Relaxed crystal structures

TiW (Fd-3m), relaxed in PBEsol:
{"group": "Fd-3m", "origin": 1, "cell": {"a": 6.306}, "sites": [["W", "8a", 0, 0, 0], ["Ti", "8b", 0.5, 0.5, 0.5]]}

WRh (P4/mmm), relaxed in r2SCAN:
{"group": "P4/mmm", "cell": {"a": 2.736, "c": 3.907}, "sites": [["W", "1a", 0, 0, 0], ["Rh", "1d", 0.5, 0.5, 0.5]]}

WRu (P4/mmm), relaxed in r2SCAN:
{"group": "P4/mmm", "cell": {"a": 2.781, "c": 3.808}, "sites": [["W", "1a", 0, 0, 0], ["Ru", "1d", 0.5, 0.5, 0.5]]}
